Relaxed point defects in Zr2WP2O12 (Pbcn)

Each is one defect in a periodic cell, named by the atoms that it adds and removes. Nearby atoms may have rearranged, and its site needn't be the most stable one. Unless it was free, the lattice is the bulk crystal's, which may come from another functional.

Zr in place of one O atom (O47P8W4Zr9, charge +4), loosely relaxed in r2SCAN:
68
Lattice="0 9.2302 0 0 0 9.407 12.385 0 0" pbc="T T T"
O 9.74 1.821 0.098
O 8.919 6.388 0.059
Zr 4.565 6.617 0.422
Zr 1.564 2.136 0.725
O 8.054 4.14 0.678
O 6.494 6.078 0.697
O 10.512 8.758 0.694
O 12.124 1.443 0.802
P 10.632 1.003 1.021
P 7.939 5.637 0.968
O 6.985 1.416 1.178
O 1.164 3.999 1.272
O 11.518 6.103 1.321
O 5.044 8.505 1.367
W 6.16 0.307 2.283
W 0.029 4.989 2.333
O 3.933 6.021 2.252
O 8.289 5.89 2.439
O 10.302 1.266 2.489
O 2.296 1.515 2.506
O 7.373 8.523 3.042
O 11.303 3.885 3.126
O 5.246 1.257 3.548
O 0.935 5.925 3.548
P 4.383 5.782 3.697
P 1.759 1.086 3.891
O 5.808 6.229 3.91
O 4.28 4.248 3.955
O 0.363 1.602 4.072
O 1.903 8.821 4.065
Zr 7.804 6.73 4.206
Zr 10.724 2.084 4.295
O 3.441 6.482 4.681
O 8.943 2.87 4.781
O 9.629 7.447 4.752
Zr 4.782 2.64 4.938
O 2.649 1.767 5.03
Zr 1.558 7.108 5.147
O 8.028 5.107 5.436
O 12.029 7.642 5.446
O 10.539 0.432 5.453
O 6.587 3.066 5.498
P 8.022 3.622 5.738
O 6.905 8.085 5.706
P 10.597 8.147 5.696
O 11.553 3.416 5.875
O 1.267 5.326 6.366
O 4.693 0.765 6.517
O 3.919 3.222 6.879
O 2.113 8.526 6.915
W 6.106 8.882 7.048
Zr 2.724 1.342 7.139
W 0.175 4.143 7.111
O 8.396 3.329 7.185
O 10.242 7.818 7.153
O 7.28 0.646 7.909
O 1.161 2.711 7.876
O 5.406 7.657 8.108
O 11.535 5.079 8.196
P 4.407 3.402 8.377
O 5.84 3.032 8.534
P 1.738 8.416 8.526
O 0.354 7.796 8.612
O 4.031 4.757 8.917
O 3.472 2.242 9.014
Zr 7.88 2.501 8.974
Zr 10.75 7.101 8.972
O 2.797 7.508 9.17

Zr in place of one O atom (O47P8W4Zr9, charge +6), loosely relaxed in r2SCAN:
68
Lattice="0 9.2302 0 0 0 9.407 12.385 0 0" pbc="T T T"
O 8.88 6.393 0.002
Zr 4.653 6.592 0.372
O 10.736 8.809 0.455
O 11.923 1.745 0.727
Zr 1.43 2.166 0.666
O 8.146 4.122 0.726
O 6.51 5.99 0.685
P 10.533 1.031 0.863
O 1.07 4.298 0.85
P 7.969 5.613 0.974
O 6.776 1.463 1.128
O 4.998 8.406 1.338
O 11.307 6.106 1.386
O 3.899 5.878 2.109
W 6.06 0.293 2.241
W 12.35 5.002 2.243
O 10.161 1.12 2.353
O 8.323 5.948 2.413
O 1.945 1.796 2.56
O 11.431 3.715 3.012
O 7.351 8.596 2.984
O 5.099 1.189 3.506
O 0.871 5.9 3.473
P 4.356 5.773 3.572
O 5.747 6.32 3.75
O 4.329 4.26 3.938
P 1.607 1.225 3.961
O 1.831 8.956 3.978
Zr 10.58 1.928 4.115
Zr 7.729 6.759 4.167
O 0.222 1.646 4.386
O 3.375 6.506 4.489
O 9.599 7.305 4.732
Zr 4.784 2.622 4.878
O 9.106 3.003 4.892
O 2.587 1.861 5.025
Zr 1.549 7.194 4.989
O 10.366 0.351 5.326
O 12.01 7.671 5.306
O 6.653 2.907 5.359
O 7.838 5.108 5.366
P 10.561 8.081 5.601
O 6.897 8.17 5.636
P 7.982 3.646 5.721
O 4.541 0.674 6.495
O 1.518 5.63 6.596
O 3.93 3.186 6.834
O 2.023 8.476 6.837
W 6.039 8.884 6.992
Zr 2.693 1.387 7.087
O 10.315 7.777 7.092
O 8.235 3.423 7.203
O 7.093 0.773 7.853
O 1.263 3.093 7.869
O 5.514 7.58 8.05
W 1.071 4.89 8.121
O 11.73 5.092 8.193
P 4.22 3.503 8.352
P 1.772 8.152 8.362
O 0.581 7.239 8.62
O 5.664 3.474 8.695
O 3.468 4.81 8.727
O 1.637 0.426 8.82
Zr 10.668 7.06 8.907
O 3.416 2.272 8.978
Zr 7.703 2.566 8.958
O 2.963 7.523 9.003
O 9.508 1.714 9.405

Zr in place of one O atom (O47P8W4Zr9, charge -2), loosely relaxed in r2SCAN:
68
Lattice="0 9.2302 0 0 0 9.407 12.385 0 0" pbc="T T T"
O 8.83 6.506 0.027
O 9.646 1.779 0.065
Zr 4.535 6.658 0.431
Zr 1.643 2.105 0.579
O 8.091 4.195 0.612
O 10.564 8.785 0.7
O 12.025 1.606 0.779
O 6.494 6.107 0.758
P 10.628 1.047 0.989
P 7.945 5.682 0.954
O 7.02 1.434 1.218
O 11.338 5.87 1.319
O 4.989 8.495 1.458
O 1.465 3.872 1.705
W 6.112 0.346 2.322
O 2.069 1.123 2.34
O 4.039 5.86 2.257
W 0.397 5.249 2.384
O 8.336 5.904 2.422
O 10.226 1.271 2.454
O 1.302 6.733 2.861
O 7.291 8.532 3.177
O 11.641 3.751 3.29
O 5.139 1.353 3.469
P 4.42 5.688 3.726
P 1.471 1.147 3.776
O 5.863 6.113 3.924
O 4.239 4.214 4.109
Zr 10.794 2.125 4.225
Zr 7.803 6.733 4.229
O 1.743 9.021 4.414
O 2.461 2.186 4.606
O 3.519 6.522 4.631
O 8.915 2.734 4.733
Zr 0.9 3.73 4.668
O 9.563 7.477 4.858
Zr 1.544 7.057 4.989
Zr 4.572 2.46 5.135
O 10.787 0.354 5.299
O 8.068 4.997 5.321
O 6.533 3.012 5.392
O 11.949 7.374 5.415
P 7.96 3.514 5.647
P 10.654 8.118 5.737
O 11.651 3.027 5.928
O 7.007 7.824 5.872
O 1.298 5.245 6.111
O 4.94 0.679 6.204
O 2.059 7.902 6.912
O 3.969 3.255 6.953
W 6.133 8.845 7.042
O 8.336 3.268 7.109
W 0.032 4.257 7.204
O 10.31 8.005 7.213
O 11.106 5.368 7.757
O 7.309 0.67 7.887
O 5.291 7.761 8.176
O 0.957 3.259 8.346
P 4.398 3.461 8.415
P 1.747 8.139 8.38
O 5.857 3.053 8.568
O 0.374 7.557 8.723
O 1.813 0.39 8.758
O 4.227 4.934 8.77
Zr 7.798 2.478 8.949
Zr 10.82 7.008 9.097
O 2.758 7.38 9.265
O 3.551 2.604 9.354

Zr in place of one O atom (O47P8W4Zr9, charge +3, atomic moments summing to 0.7 μB), loosely relaxed in r2SCAN:
68
Lattice="0 9.2302 0 0 0 9.407 12.385 0 0" pbc="T T T"
O 9.707 1.805 0.106
O 8.929 6.387 0.071
Zr 4.568 6.613 0.421
Zr 1.56 2.088 0.628
O 8.062 4.139 0.679
O 6.51 6.087 0.713
O 10.479 8.752 0.716
O 12.091 1.433 0.771
P 10.617 1 1.025
P 7.95 5.637 0.977
O 6.98 1.411 1.166
O 1.159 3.978 1.298
O 11.531 6.094 1.322
O 5.021 8.509 1.368
W 6.156 0.301 2.27
W 0.048 4.977 2.339
O 3.946 6 2.261
O 10.295 1.271 2.494
O 2.288 1.498 2.463
O 8.301 5.88 2.451
O 7.367 8.507 3.028
O 11.303 3.885 3.133
O 5.266 1.258 3.536
O 0.955 5.924 3.552
P 4.384 5.763 3.711
P 1.783 1.1 3.858
O 5.812 6.212 3.919
O 4.283 4.235 3.982
O 0.375 1.593 4.066
O 1.909 8.827 4.051
Zr 7.796 6.726 4.216
Zr 10.754 2.095 4.292
O 3.45 6.483 4.687
O 8.948 2.86 4.768
O 9.614 7.455 4.768
O 2.683 1.772 4.971
Zr 4.752 2.6 4.966
Zr 1.568 7.14 5.145
O 8.029 5.091 5.428
O 12.02 7.65 5.416
O 10.534 0.44 5.457
O 6.587 3.047 5.49
P 8.017 3.602 5.723
O 6.909 8.073 5.708
P 10.597 8.157 5.698
O 11.554 3.424 5.864
O 1.262 5.381 6.374
O 4.731 0.763 6.468
O 3.927 3.225 6.894
O 2.063 8.516 6.939
W 6.1 8.886 7.046
W 0.149 4.202 7.099
Zr 2.669 1.353 7.192
O 8.406 3.318 7.171
O 10.261 7.828 7.159
O 7.28 0.654 7.9
O 1.117 2.842 7.931
O 5.394 7.671 8.113
O 11.483 5.119 8.178
P 4.421 3.412 8.382
O 5.861 3.045 8.526
P 1.761 8.378 8.565
O 0.356 7.783 8.665
O 4.082 4.784 8.901
Zr 7.87 2.501 8.96
Zr 10.771 7.107 8.989
O 3.499 2.304 9.062
O 2.786 7.384 9.148

Zr in place of one O atom (O47P8W4Zr9, charge +1, atomic moments summing to 0.9 μB), loosely relaxed in r2SCAN:
68
Lattice="0 9.2302 0 0 0 9.407 12.385 0 0" pbc="T T T"
O 9.643 1.856 0.111
O 8.896 6.462 0.056
Zr 1.708 2.016 0.486
Zr 4.522 6.619 0.453
O 12.069 1.648 0.605
O 8.034 4.197 0.617
O 10.563 8.848 0.628
O 6.509 6.194 0.722
P 10.687 1.103 0.937
P 7.931 5.687 0.954
O 6.976 1.327 1.191
O 1.397 4.108 1.157
O 11.497 6.098 1.203
O 4.864 8.553 1.435
W 0.244 5.057 2.091
W 6.009 0.345 2.316
O 4.011 5.882 2.302
O 1.958 1.444 2.411
O 10.439 1.357 2.439
O 8.284 5.904 2.435
O 7.074 8.483 3.225
O 5.095 1.437 3.418
O 11.92 3.819 3.389
O 1.117 5.732 3.685
P 1.394 1.201 3.845
P 4.318 5.703 3.794
O 5.81 5.845 4.034
O 3.816 4.286 4.235
Zr 7.727 6.653 4.25
O 1.72 8.972 4.21
Zr 10.875 2.105 4.266
O 3.553 6.726 4.631
O 8.998 2.76 4.728
O 9.543 7.463 4.723
O 2.398 2.125 4.766
Zr 1.159 3.908 4.821
Zr 4.592 2.515 5.147
O 10.743 0.358 5.229
Zr 1.632 7.21 5.211
O 6.552 3.05 5.308
O 8.13 4.996 5.372
O 11.961 7.418 5.389
P 7.996 3.501 5.635
P 10.613 8.101 5.611
O 11.796 3.079 5.876
O 6.931 7.762 5.907
O 4.964 0.692 6.147
O 1.433 5.367 6.336
O 4.012 3.255 6.955
O 2.187 8.033 6.983
W 6.082 8.832 7.042
O 8.314 3.185 7.094
O 10.199 8.004 7.081
W 0.149 4.223 7.226
O 11.241 5.376 7.784
O 7.271 0.604 7.895
O 1.126 3.079 8.147
O 5.18 7.825 8.193
P 4.438 3.452 8.424
P 1.766 8.084 8.455
O 5.886 3.026 8.559
O 0.315 7.667 8.578
O 4.28 4.923 8.788
O 1.969 0.283 8.947
Zr 10.73 7.149 8.875
Zr 7.799 2.479 8.953
O 2.629 7.165 9.319
O 3.596 2.597 9.364

Zr in place of one O atom (O47P8W4Zr9, charge +5, atomic moments summing to 0.9 μB), loosely relaxed in r2SCAN:
68
Lattice="0 9.2302 0 0 0 9.407 12.385 0 0" pbc="T T T"
O 9.533 1.7 0.011
O 8.865 6.392 0.004
Zr 4.602 6.584 0.346
O 10.733 8.788 0.486
Zr 1.448 2.19 0.647
O 6.479 5.983 0.645
O 8.13 4.119 0.711
O 11.937 1.723 0.765
P 10.554 1.01 0.882
O 1.03 4.247 0.892
P 7.937 5.61 0.953
O 6.791 1.445 1.112
O 4.977 8.409 1.338
O 11.312 6.12 1.421
O 3.906 5.864 2.111
W 6.052 0.289 2.227
W 12.344 4.992 2.262
O 10.157 1.109 2.37
O 8.274 5.943 2.4
O 1.974 1.783 2.556
O 11.398 3.726 3.05
O 7.337 8.586 2.978
O 5.108 1.202 3.491
O 0.888 5.877 3.487
P 4.353 5.759 3.575
O 5.75 6.298 3.754
P 1.632 1.217 3.953
O 4.325 4.251 3.957
O 1.847 8.949 3.987
Zr 10.603 1.929 4.113
Zr 7.716 6.76 4.165
O 0.239 1.636 4.373
O 3.384 6.514 4.483
O 9.58 7.32 4.734
Zr 4.777 2.598 4.902
O 9.102 2.991 4.866
O 2.595 1.873 5.019
Zr 1.556 7.177 5.019
O 10.377 0.354 5.333
O 11.999 7.658 5.299
O 6.657 2.902 5.361
O 7.847 5.098 5.359
P 10.558 8.082 5.607
O 6.855 8.159 5.627
P 7.991 3.634 5.708
O 4.56 0.734 6.461
O 1.574 5.691 6.585
O 3.944 3.204 6.849
O 2.031 8.542 6.826
W 6.006 8.911 6.976
Zr 2.616 1.488 7.121
O 10.293 7.779 7.093
O 8.273 3.407 7.184
O 7.105 0.761 7.838
O 1.308 3.004 7.914
O 5.437 7.631 8.045
W 1.006 4.91 8.078
O 11.655 5.136 8.251
P 1.744 8.186 8.338
P 4.294 3.479 8.367
O 0.496 7.358 8.536
O 5.754 3.404 8.633
O 1.665 0.449 8.84
O 3.614 4.8 8.766
Zr 7.734 2.543 8.94
Zr 10.675 7.039 8.904
O 3.504 2.263 9.012
O 2.895 7.501 9.003

Zr in place of one O atom (O47P8W4Zr9, charge -1, atomic moments summing to 0.8 μB), loosely relaxed in r2SCAN:
68
Lattice="0 9.2302 0 0 0 9.407 12.385 0 0" pbc="T T T"
O 8.821 6.502 0.005
O 9.625 1.77 0.067
Zr 4.524 6.627 0.439
Zr 1.629 2.097 0.605
O 8.089 4.196 0.624
O 10.551 8.773 0.682
O 12.012 1.597 0.759
O 6.49 6.108 0.761
P 7.944 5.694 0.943
P 10.62 1.029 0.98
O 6.983 1.401 1.193
O 11.323 5.855 1.279
O 5.003 8.513 1.479
O 1.459 3.824 1.766
W 6.116 0.351 2.338
O 2.085 1.104 2.34
W 0.39 5.264 2.347
O 4.042 5.872 2.266
O 10.216 1.25 2.445
O 8.335 5.928 2.415
O 1.282 6.733 2.881
O 7.291 8.562 3.188
O 11.625 3.725 3.26
O 5.19 1.354 3.498
P 4.424 5.71 3.74
P 1.501 1.152 3.782
O 5.871 6.127 3.923
O 4.254 4.23 4.125
Zr 10.764 2.132 4.206
Zr 7.822 6.701 4.226
O 1.774 9.031 4.427
O 2.494 2.202 4.588
Zr 0.88 3.711 4.619
O 3.527 6.541 4.641
O 8.886 2.739 4.73
O 9.547 7.464 4.869
Zr 1.543 7.075 5.003
Zr 4.549 2.506 5.16
O 10.758 0.355 5.268
O 8.061 5.001 5.339
O 6.514 3.028 5.429
O 11.946 7.391 5.377
P 7.949 3.516 5.657
P 10.652 8.125 5.725
O 11.661 3.015 5.911
O 6.97 7.841 5.857
O 1.277 5.229 6.061
O 4.935 0.666 6.205
O 2.048 7.905 6.922
O 3.982 3.237 6.975
W 6.128 8.852 7.039
O 8.338 3.268 7.116
W 0.053 4.227 7.182
O 10.329 8.015 7.201
O 11.148 5.372 7.708
O 7.296 0.668 7.875
O 5.326 7.783 8.201
O 0.994 3.287 8.351
P 4.4 3.443 8.446
P 1.748 8.142 8.393
O 5.865 3.051 8.585
O 0.384 7.553 8.749
O 1.822 0.387 8.785
O 4.225 4.923 8.785
Zr 7.817 2.509 8.946
Zr 10.826 7.001 9.074
O 2.779 7.379 9.26
O 3.558 2.589 9.379

Zr in place of one P atom (O48P7W4Zr9, charge -1), relaxed in r2SCAN:
68
Lattice="0 9.2302 0 0 0 9.407 12.385 0 0" pbc="T T T"
O 9.745 1.995 0.107
O 8.904 6.496 0.111
Zr 1.609 2.066 0.29
Zr 4.576 6.812 0.516
O 10.42 8.863 0.51
O 7.972 4.277 0.697
O 12.073 1.44 0.898
O 6.555 6.336 0.901
P 10.603 1.072 0.983
P 7.953 5.765 1.051
O 7.122 1.447 1.244
O 0.975 3.914 1.297
O 11.526 6.164 1.295
O 5.024 8.659 1.556
O 2.52 1.418 1.869
W 12.224 4.861 2.29
O 4.019 6.04 2.313
W 6.257 0.397 2.391
O 10.101 1.15 2.43
O 8.403 5.92 2.508
O 10.891 3.842 2.866
O 7.406 8.533 3.185
Zr 1.866 0.967 3.647
O 5.439 1.381 3.614
O 0.713 5.559 3.674
P 4.458 5.627 3.727
O 4.473 4.102 3.807
O 1.81 8.253 3.812
O 0.182 1.879 3.865
O 5.855 6.183 4.003
Zr 10.659 2.063 4.169
Zr 7.83 6.712 4.296
O 9.682 7.413 4.733
O 8.816 2.753 4.791
O 3.476 6.163 4.756
O 2.909 1.783 5.061
Zr 1.582 6.879 5.149
Zr 4.649 2.618 5.209
O 10.582 0.399 5.382
O 8.18 5.081 5.443
O 12.028 7.567 5.524
O 6.579 3.181 5.658
O 11.26 3.457 5.713
P 10.631 8.134 5.695
P 8.022 3.593 5.775
O 7.109 7.903 5.928
O 5.171 0.802 6.351
O 1.131 5.148 6.404
O 4.17 3.683 6.87
O 2.192 7.807 6.892
W 12.173 4.191 7.039
O 10.168 7.899 7.139
W 6.306 8.938 7.137
O 8.488 3.367 7.224
O 7.508 0.711 7.984
O 0.493 2.924 8.045
O 11.11 5.253 8.013
O 5.406 7.928 8.291
P 1.771 8.115 8.329
P 4.469 3.674 8.364
O 1.827 0.389 8.555
O 5.834 3.037 8.633
O 0.356 7.602 8.582
O 4.462 5.119 8.862
Zr 10.767 7.139 8.944
Zr 7.844 2.596 9
O 3.364 2.912 9.071
O 2.734 7.43 9.312

Zr in place of one W atom (O48P8W3Zr9, charge -2), loosely relaxed in r2SCAN:
68
Lattice="0 9.2302 0 0 0 9.407 12.385 0 0" pbc="T T T"
O 9.663 1.897 0.074
Zr 1.61 2.139 0.52
Zr 4.508 6.697 0.477
O 8.052 4.237 0.642
O 10.438 8.835 0.59
O 12.016 1.537 0.803
O 6.475 6.168 0.802
P 7.931 5.738 0.941
P 10.587 1.062 0.984
O 11.379 6.079 1.112
O 7.048 1.403 1.177
O 1.309 3.833 1.437
O 5.023 8.564 1.514
O 2.237 1.222 2.264
O 4.006 5.976 2.308
W 6.191 0.375 2.351
O 10.148 1.219 2.439
Zr 12.382 4.968 2.352
O 8.376 5.975 2.394
O 7.355 8.566 3.196
O 11.071 3.832 3.263
O 5.335 1.413 3.515
O 1.005 6.081 3.586
P 1.796 1.064 3.718
P 4.453 5.737 3.76
O 0.368 1.543 3.898
O 5.908 6.171 3.898
O 4.336 4.236 4.057
O 1.939 8.838 4.115
Zr 10.773 2.142 4.18
Zr 7.876 6.698 4.224
O 2.721 1.897 4.628
O 3.597 6.517 4.738
O 9.692 7.386 4.735
O 8.839 2.675 4.768
Zr 1.602 7.098 5.118
Zr 4.551 2.559 5.165
O 8.101 4.997 5.316
O 10.504 0.415 5.372
O 6.511 3.079 5.516
O 12.043 7.681 5.526
P 7.964 3.514 5.673
P 10.613 8.172 5.709
O 11.512 3.17 5.922
O 7.058 7.832 5.889
O 5.038 0.687 6.208
O 1.191 5.256 6.245
O 4.006 3.332 6.964
O 2.235 7.899 6.976
O 8.381 3.328 7.142
W 12.381 4.221 7.054
O 10.149 7.898 7.131
W 6.194 8.864 7.053
O 7.35 0.69 7.892
O 11.188 5.253 7.868
O 0.869 3.167 8.184
O 5.328 7.844 8.229
P 4.42 3.515 8.434
P 1.771 8.17 8.4
O 5.873 3.082 8.593
O 0.34 7.681 8.582
O 1.884 0.413 8.738
O 4.281 4.998 8.792
Zr 7.833 2.559 8.943
Zr 10.782 7.099 8.991
O 3.545 2.674 9.338
O 8.786 6.52 9.372
O 2.691 7.381 9.372

Zr in place of one W atom (O48P8W3Zr9, charge -1, atomic moments summing to 0.9 μB), loosely relaxed in r2SCAN:
68
Lattice="0 9.2302 0 0 0 9.407 12.385 0 0" pbc="T T T"
O 9.68 1.916 0.059
Zr 1.638 2.124 0.504
Zr 4.524 6.703 0.473
O 10.468 8.854 0.578
O 8.061 4.231 0.652
O 12.033 1.557 0.795
O 6.479 6.161 0.806
P 10.597 1.087 0.966
P 7.93 5.726 0.957
O 11.373 6.082 1.112
O 7.057 1.4 1.179
O 1.305 3.835 1.447
O 5.023 8.564 1.513
W 6.193 0.373 2.349
O 2.222 1.23 2.27
Zr 12.373 4.972 2.349
O 4 5.968 2.295
O 10.169 1.246 2.426
O 8.375 5.969 2.406
O 7.357 8.565 3.197
O 11.061 3.836 3.265
O 5.332 1.41 3.512
O 1.005 6.076 3.593
P 1.789 1.079 3.728
P 4.45 5.721 3.741
O 0.356 1.555 3.901
O 5.899 6.163 3.895
O 4.326 4.226 4.043
O 1.917 8.848 4.127
Zr 10.754 2.118 4.209
Zr 7.854 6.698 4.229
O 2.71 1.907 4.636
O 3.583 6.507 4.716
O 9.707 7.372 4.71
O 8.844 2.67 4.779
Zr 1.638 7.11 5.146
Zr 4.561 2.553 5.162
O 8.111 4.998 5.313
O 10.527 0.394 5.368
O 6.513 3.085 5.516
O 12.051 7.654 5.504
P 7.964 3.52 5.681
P 10.617 8.143 5.686
O 11.52 3.189 5.905
O 7.064 7.832 5.892
O 5.038 0.686 6.207
O 1.191 5.27 6.243
O 4.004 3.337 6.958
O 2.223 7.894 6.998
O 8.383 3.332 7.147
W 0.003 4.232 7.055
O 10.156 7.876 7.111
W 6.194 8.863 7.055
O 7.352 0.691 7.891
O 11.198 5.26 7.874
O 0.868 3.178 8.195
O 5.32 7.845 8.225
P 4.422 3.528 8.424
P 1.763 8.152 8.428
O 5.871 3.093 8.592
O 0.329 7.667 8.595
O 1.866 0.402 8.748
O 4.27 5.006 8.789
Zr 7.822 2.557 8.944
Zr 10.747 7.102 8.97
O 3.541 2.683 9.331
O 8.793 6.517 9.394
O 2.674 7.373 9.397

P in place of one O atom (O47P9W4Zr8, charge +1), loosely relaxed in r2SCAN:
68
Lattice="0 9.2302 0 0 0 9.407 12.385 0 0" pbc="T T T"
O 8.743 6.494 0.042
O 2.677 7.6 0.064
O 12.275 1.209 0.439
Zr 4.548 6.75 0.474
Zr 1.808 2.391 0.557
O 8.165 4.174 0.694
O 10.523 8.709 0.655
O 6.438 6.014 0.804
P 10.727 0.965 0.86
P 7.897 5.648 1.009
O 7.211 1.387 1.182
O 11.199 5.844 1.263
O 5.161 8.542 1.503
O 1.012 3.928 1.675
O 2.207 1.324 2.235
W 6.318 0.368 2.344
O 10.613 1.396 2.307
O 3.967 5.976 2.273
W 12.238 5.05 2.461
O 8.306 5.925 2.457
O 7.475 8.587 3.23
O 0.779 6.231 3.401
O 5.413 1.41 3.463
O 11.223 4.064 3.525
P 1.859 1.099 3.729
P 4.416 5.724 3.72
O 5.803 6.313 3.939
O 0.442 1.591 3.977
O 4.441 4.219 3.99
O 1.977 8.848 4.068
Zr 10.863 2.069 4.29
Zr 7.803 6.695 4.278
O 2.822 1.892 4.598
O 9.007 2.777 4.738
O 3.415 6.38 4.676
O 9.686 7.302 4.814
Zr 4.679 2.548 5.12
Zr 1.6 7.164 5.153
O 10.432 0.385 5.294
O 8.05 4.997 5.355
O 6.644 2.944 5.49
O 12.051 7.74 5.474
P 8.045 3.505 5.677
P 10.605 8.148 5.689
O 7.094 7.857 5.931
O 11.612 2.997 6.08
O 0.965 5.307 6.089
O 5.023 0.673 6.198
O 4.137 3.376 6.918
O 8.48 3.291 7.134
W 12.294 4.291 7.091
O 2.054 7.83 7.056
W 6.194 8.887 7.066
O 10.247 7.963 7.174
O 10.925 5.224 7.756
O 7.339 0.725 7.91
O 5.326 7.849 8.226
P 0.721 0.704 8.31
O 0.865 3.593 8.431
P 4.527 3.619 8.374
P 1.531 7.92 8.51
O 5.968 3.214 8.62
O 4.243 5.073 8.746
O 0.351 6.984 8.773
Zr 7.907 2.54 8.934
Zr 10.615 6.984 8.919
O 3.627 2.737 9.285
O 9.844 1.802 9.365

P in place of one O atom (O47P9W4Zr8, charge +3), loosely relaxed in r2SCAN:
68
Lattice="0 9.2302 0 0 0 9.407 12.385 0 0" pbc="T T T"
P 0.831 2.849 0.029
O 8.79 6.718 0.086
O 2.736 7.792 0.094
Zr 4.568 6.638 0.386
Zr 2.968 0.804 0.527
O 10.722 9.038 0.484
O 12.113 1.872 0.649
O 8.169 4.353 0.552
O 6.464 6.192 0.743
P 10.664 1.263 0.89
O 0.777 4.127 1.037
P 7.937 5.795 0.967
O 7.112 1.553 1.166
O 4.767 8.981 1.235
O 11.201 6.204 1.412
W 6.153 0.495 2.211
O 2.219 1.019 2.321
W 12.195 5.078 2.326
O 4.047 6.106 2.26
O 10.378 1.397 2.369
O 8.285 5.974 2.435
O 7.162 8.493 2.969
O 11.172 3.989 3.245
O 5.392 1.49 3.447
O 0.883 5.94 3.427
P 4.39 5.712 3.714
P 1.776 1.025 3.822
O 0.431 1.717 3.902
O 4.284 4.199 3.907
O 5.79 6.191 4.038
Zr 7.747 6.731 4.247
Zr 10.805 2.047 4.278
O 1.703 8.797 4.27
O 2.812 1.778 4.63
O 8.947 2.733 4.692
O 3.385 6.384 4.652
O 9.605 7.433 4.711
Zr 4.618 2.597 5.127
Zr 1.555 7.008 5.189
O 10.7 0.337 5.307
O 8.136 5.032 5.273
O 6.578 3.084 5.431
O 11.965 7.398 5.505
P 8.02 3.549 5.605
P 10.606 8.076 5.651
O 7.08 7.97 5.862
O 5.017 0.747 6.22
O 11.453 3.047 6.151
O 1.049 5.09 6.475
O 4.007 3.371 6.945
O 2.204 7.6 7.035
O 8.471 3.322 7.055
O 10.177 7.925 7.122
W 6.173 8.924 7.055
W 12.197 4.159 7.293
O 7.276 0.771 7.944
O 11.039 5.218 8.082
O 5.274 7.836 8.175
P 4.517 3.534 8.369
O 6.02 3.453 8.442
P 1.659 8.038 8.374
O 1.596 0.353 8.462
O 0.357 7.368 8.716
Zr 7.859 2.673 8.857
O 4.036 4.888 8.932
Zr 10.65 7.247 8.951
O 3.98 2.37 9.248
O 9.745 2.052 9.406

P in place of one O atom (O47P9W4Zr8, charge +5), loosely relaxed in r2SCAN:
68
Lattice="0 9.2302 0 0 0 9.407 12.385 0 0" pbc="T T T"
O 8.823 6.398 0.102
O 9.836 1.904 0.201
Zr 4.583 6.528 0.35
Zr 1.585 2.416 0.745
O 8.032 4.086 0.676
O 10.56 8.831 0.707
O 6.461 6.002 0.779
O 12.236 1.461 0.87
P 7.911 5.571 1.009
P 10.744 1.06 1.093
O 7.08 1.245 1.079
O 4.997 8.448 1.301
O 1.112 4.222 1.369
O 11.373 6.223 1.437
W 6.165 0.225 2.183
O 3.905 5.986 2.174
W 12.252 5.062 2.413
O 8.291 5.781 2.479
O 10.435 1.253 2.578
O 2.306 1.853 2.63
O 7.346 8.446 2.994
O 11.164 3.85 3.056
O 5.325 1.304 3.405
P 4.358 5.834 3.63
O 0.734 5.821 3.773
P 1.809 1.25 3.928
O 4.323 4.295 3.921
O 5.763 6.318 3.861
O 1.967 8.975 3.944
Zr 7.801 6.707 4.198
O 0.461 1.73 4.331
Zr 10.782 2.136 4.365
O 3.359 6.496 4.572
Zr 4.93 2.679 4.761
O 9.028 2.982 4.82
O 9.577 7.494 4.765
Zr 1.522 7.301 4.969
O 2.867 1.798 5.077
O 11.981 7.757 5.376
O 10.453 0.497 5.49
O 6.666 3.025 5.517
O 7.969 5.144 5.507
O 6.883 8.041 5.702
P 10.548 8.21 5.701
P 8.07 3.66 5.786
O 11.701 3.623 5.874
O 4.638 0.711 6.333
P 3.181 1.396 6.72
O 2.055 8.066 6.818
O 3.904 2.924 6.922
O 1.272 5.805 6.975
W 6.107 8.873 7.018
O 8.446 3.349 7.225
O 10.22 7.856 7.159
W 0.054 4.354 7.287
O 7.345 0.593 7.814
P 1.594 7.144 7.948
O 5.428 7.68 8.108
O 0.912 3.111 8.228
O 11.199 5.103 8.255
O 5.865 2.772 8.525
P 4.461 3.261 8.476
O 0.292 7.481 8.592
O 4.278 4.729 8.696
O 2.689 6.879 8.932
Zr 7.965 2.443 8.978
Zr 10.62 7.17 9.023
O 3.484 2.409 9.31
